Relaxed surfaces of Lu2Ge2O7 (P41212)

Miller indices refer to the conventional cell with roughly a = 6.8 Å, c = 12.3 Å. A slab's termination, or an adsorbate's site, needn't be the most stable one. Unless it was free, the lattice is the bulk crystal's, which may come from another functional.

A (001) slab (16 Ge, 16 Lu and 56 O atoms), relaxed in r2SCAN with the first 38 atoms held:
88
Lattice="9.5115 0 0 0 9.5115 0 0 0 27.474" pbc="T T F"
O 1.299 2.843 11.544
O 6.054 7.599 11.544
Lu 8.423 2.297 12.076
Ge 1.192 4.524 12.12
Lu 3.668 7.053 12.076
Ge 5.948 9.28 12.12
O 8.967 4.555 12.158
O 4.211 9.311 12.158
O 0.201 0.544 12.257
Lu 2.459 1.088 12.339
Ge 4.987 3.564 12.296
O 4.956 5.3 12.257
Lu 7.215 5.844 12.339
Ge 0.231 8.319 12.296
O 6.669 3.457 12.872
O 1.913 8.213 12.872
O 3.906 2.547 13.201
O 8.661 7.303 13.201
O 6.616 0 13.737
O 1.86 4.756 13.737
O 8.661 2.209 14.273
O 3.906 6.965 14.273
O 1.913 1.299 14.602
O 6.669 6.054 14.602
Lu 7.215 3.668 15.135
Lu 2.459 8.423 15.135
Ge 0.231 1.192 15.179
O 4.956 4.211 15.217
Ge 4.987 5.948 15.179
O 0.201 8.967 15.217
O 4.211 0.201 15.316
O 8.967 4.956 15.316
Ge 5.948 0.231 15.354
Lu 3.668 2.459 15.398
Ge 1.192 4.987 15.354
Lu 8.423 7.215 15.398
O 6.054 1.913 15.931
O 1.299 6.669 15.931
O 2.642 0.548 7.797
O 5.875 2.699 8.164
O 0.974 7.313 8.243
O 2.949 3.592 8.602
O 7.579 8.221 8.595
O 4.709 5.436 8.813
O 9.292 0.607 8.852
Lu 7 1.061 9.013
Lu 1.511 1.992 8.962
Ge 4.686 3.659 8.953
O 0.503 4.456 8.97
Lu 2.317 5.808 9.002
Ge 9.308 8.334 8.978
O 5.22 9.315 9.032
Ge 3.456 9.282 9.103
Lu 5.864 7.194 9.351
Ge 8.517 4.448 9.746
O 3.5 7.588 9.762
O 8.109 2.809 9.967
O 7.323 5.606 10.099
O 2.551 0.724 10.296
O 4.805 3.026 10.639
O 9.428 7.732 10.679
O 6.941 0.827 11.184
O 2.128 5.649 11.173
O 2.185 3.928 16.29
O 6.883 8.618 16.301
O 0.049 1.73 16.835
O 4.672 6.535 16.795
O 7.307 4.032 17.178
O 2.567 8.661 17.375
O 3.354 1.946 17.507
Ge 3.761 0.308 17.728
O 8.256 6.679 17.712
Lu 1.109 7.073 18.124
O 0.464 4.952 18.442
Ge 8.212 4.985 18.371
O 5.259 0.3 18.504
Ge 9.442 1.096 18.521
Lu 6.266 2.764 18.512
Lu 2.244 3.695 18.461
Ge 4.552 5.933 18.496
Lu 7.073 8.459 18.472
O 4.536 4.149 18.622
O 9.465 8.831 18.661
O 7.704 1.164 18.872
O 2.823 6.046 18.879
O 5.73 6.954 19.231
O 1.12 2.057 19.31
O 7.398 4.208 19.677

A (001) slab (8 Ge, 8 Lu and 28 O atoms), relaxed in r2SCAN with the first 19 atoms held:
44
Lattice="6.7257 0 0 0 6.7257 0 0 0 26.9381" pbc="T T F"
O 4.324 5.526 11.214
O 5.634 2.928 11.544
Lu 4.332 0.855 12.076
Ge 4.369 4.042 12.12
O 3.12 2.836 12.158
O 6.483 0.527 12.257
Lu 0.969 2.508 12.339
Ge 1.007 6.046 12.296
O 2.271 0.434 12.872
O 0.961 4.563 13.201
O 4.678 4.678 13.737
O 4.563 0.961 14.273
O 0.434 2.271 14.602
Lu 2.508 0.969 15.135
Ge 6.046 1.007 15.179
O 0.527 6.483 15.217
O 2.836 3.12 15.316
Lu 0.855 4.332 15.398
Ge 4.042 4.369 15.354
O 2.173 1.695 7.632
O 2.235 5.907 8.209
O 6.277 4.475 8.666
O 6.178 0.318 8.854
Lu 4.245 5.698 9.031
Ge 0.692 5.79 8.988
Ge 2.684 2.211 9.189
O 3.855 3.541 9.157
Lu 5.894 2.452 9.34
O 3.89 1.074 9.909
O 1.221 2.352 10.19
O 1.271 5.49 10.67
O 2.945 5.64 15.981
O 5.489 4.307 16.324
O 5.489 1.248 16.827
O 2.328 1.227 17.384
O 1.102 3.944 17.614
Lu 2.472 5.87 18.12
Ge 2.182 2.703 18.332
Ge 5.819 0.715 18.498
O 3.527 3.847 18.522
Lu 5.711 4.26 18.461
O 0.353 6.196 18.714
O 4.489 6.303 18.853
O 6.075 2.255 19.265

A (101) slab (16 Ge, 16 Lu and 56 O atoms), relaxed in r2SCAN with the first 38 atoms held:
88
Lattice="6.7257 0 0 0 13.9609 0 0 0 27.5012" pbc="T T F"
Ge 1.007 3.711 11.64
Lu 2.508 0.428 11.716
Ge 6.046 0.372 11.728
O 4.324 4.909 11.704
Ge 2.356 10.845 11.724
O 1.315 5.434 11.861
O 4.563 1.188 12.124
O 6.291 7.817 12.08
O 2.271 2.669 12.338
O 6.483 3.163 12.715
O 3.606 10.23 12.763
Ge 0.679 6.702 12.911
Lu 4.218 6.723 12.964
Lu 5.756 9.914 12.963
O 1.092 10.814 12.978
O 0.434 0.268 13.114
Lu 4.332 3.164 13.089
O 2.163 7.474 13.387
O 2.836 13.195 13.514
O 6.199 6.067 13.987
O 5.526 11.788 14.114
Lu 0.969 2.137 14.412
O 3.797 5.033 14.387
O 4.455 8.448 14.523
Lu 2.393 9.348 14.538
Lu 0.855 12.539 14.537
Ge 4.042 12.559 14.59
O 0.243 9.031 14.738
O 3.12 2.138 14.786
O 5.634 2.632 15.163
O 1.2 4.113 15.377
O 2.928 11.445 15.421
O 4.678 13.828 15.64
O 0.961 0.392 15.797
Ge 2.683 4.929 15.773
Lu 5.871 4.872 15.785
Ge 5.719 8.417 15.777
Ge 4.369 1.59 15.862
O 2.435 2.428 7.66
O 5.44 1.509 7.898
Ge 3.872 1.931 8.529
O 4.099 8.496 8.568
Lu 0.676 1.727 8.705
O 4.525 11.67 8.691
O 0.547 12.249 8.815
Lu 1.15 5.543 9.021
O 3.15 5.502 9.037
Lu 2.636 12.388 8.955
O 2.981 0.571 9.4
O 1.236 7.643 9.383
O 5.818 5.861 9.503
Ge 2.83 8.374 9.72
Ge 5.896 11.703 9.725
O 4.445 3.107 9.755
O 0.862 3.585 9.898
Lu 5.747 8.136 9.902
Ge 4.435 4.86 9.96
O 2.263 10.024 10.172
O 0.545 0.976 10.642
O 5.999 10.177 10.654
O 2.434 12.417 11.02
O 3.813 7.731 11.053
O 5.539 12.769 11.142
O 2.176 6.493 16.359
O 0.45 11.531 16.449
O 5.797 6.844 16.481
O 2.636 9.085 16.848
O 3.908 4.325 16.859
O 5.626 9.238 17.33
Ge 1.072 0.44 17.541
O 4.225 1.716 17.603
Lu 2.384 11.126 17.599
O 1.082 2.194 17.746
Ge 2.533 7.559 17.776
Ge 6.193 10.888 17.781
O 2.455 13.4 17.998
O 6.344 4.73 18.102
O 4.599 11.619 18.118
Lu 5.999 6.874 18.547
Lu 4.513 13.719 18.48
O 6.513 13.76 18.464
O 3.91 7.013 18.686
Lu 4.039 3.573 18.796
O 1.163 7.592 18.81
O 0.736 10.765 18.933
Ge 0.509 3.37 18.972
O 2.077 3.792 19.603
O 5.798 2.872 19.842
